Relaxed crystal structures

PtSe (P42/mmc), relaxed in HSE06:
{"group": "P4_2/mmc", "cell": {"a": 3.684, "c": 6.368}, "sites": [["Pt", "2c", 0, 0.5, 0], ["Se", "2e", 0, 0, 0.25]]}

Pt2SeS (P-4m2), relaxed in HSE06:
{"group": "P-4m2", "cell": {"a": 3.593, "c": 6.219}, "sites": [["Pt", "2g", 0, 0.5, 0.2596], ["Se", "1a", 0, 0, 0], ["S", "1d", 0, 0, 0.5]]}

Cs2Pt3Se4 (Fmmm), relaxed in HSE06:
{"group": "Fmmm", "cell": {"a": 6.688, "b": 11.395, "c": 14.45}, "sites": [["Cs", "8i", 0, 0, 0.3522], ["Pt", "4a", 0, 0, 0], ["Pt", "8e", 0.25, 0.25, 0], ["Se", "16m", 0, 0.1677, 0.1076]]}
